Relaxed crystal structures

CaPaF6 (Fm-3m), relaxed in r2SCAN:
{"group": "Fm-3m", "cell": {"a": 8.909}, "sites": [["Ca", "4a", 0, 0, 0], ["Pa", "4b", 0.5, 0.5, 0.5], ["F", "24e", 0.2528, 0, 0]]}

Ca8Pa7TeF48 (I4mm), relaxed in r2SCAN:
{"group": "I4mm", "cell": {"a": 12.554, "c": 17.758}, "sites": [["Te", "2a", 0, 0, -0.0002], ["Pa", "2a", 0, 0, 0.4987], ["Pa", "4b", 0, 0.5, -0.0003], ["Pa", "8c", 0.2501, 0.2501, 0.25], ["Ca", "2a", 0, 0, 0.2462], ["Ca", "2a", 0, 0, 0.7515], ["Ca", "8c", 0.2471, 0.2471, 0.0002], ["Ca", "4b", 0, 0.5, 0.2497], ["F", "2a", 0, 0, 0.1139], ["F", "2a", 0, 0, 0.3741], ["F", "2a", 0, 0, 0.6229], ["F", "2a", 0, 0, 0.8787], ["F", "8c", 0.117, 0.117, 0.0062], ["F", "8c", 0.3755, 0.3755, 0.9988], ["F", "16e", 0.1232, 0.3753, -0.0004], ["F", "4b", 0, 0.5, 0.1235], ["F", "4b", 0, 0.5, 0.876], ["F", "8c", 0.2503, 0.2503, 0.1261], ["F", "8c", 0.2518, 0.2518, 0.374], ["F", "8c", 0.1259, 0.1259, 0.2483], ["F", "8c", 0.3737, 0.3737, 0.2493], ["F", "16e", 0.1261, 0.6263, 0.25]]}

Ca8Pa7TeF48 (Fm-3m), relaxed in PBEsol:
{"group": "Fm-3m", "cell": {"a": 17.696}, "sites": [["Ca", "8c", 0.25, 0.25, 0.25], ["Ca", "24e", 0.2523, 0, 0], ["Pa", "4a", 0, 0, 0], ["Pa", "24d", 0, 0.25, 0.25], ["Te", "4b", 0.5, 0.5, 0.5], ["F", "24e", 0.1241, 0, 0], ["F", "24e", 0.3821, 0, 0], ["F", "48g", 0.1235, 0.25, 0.25], ["F", "96j", 0, 0.1264, 0.2505]]}
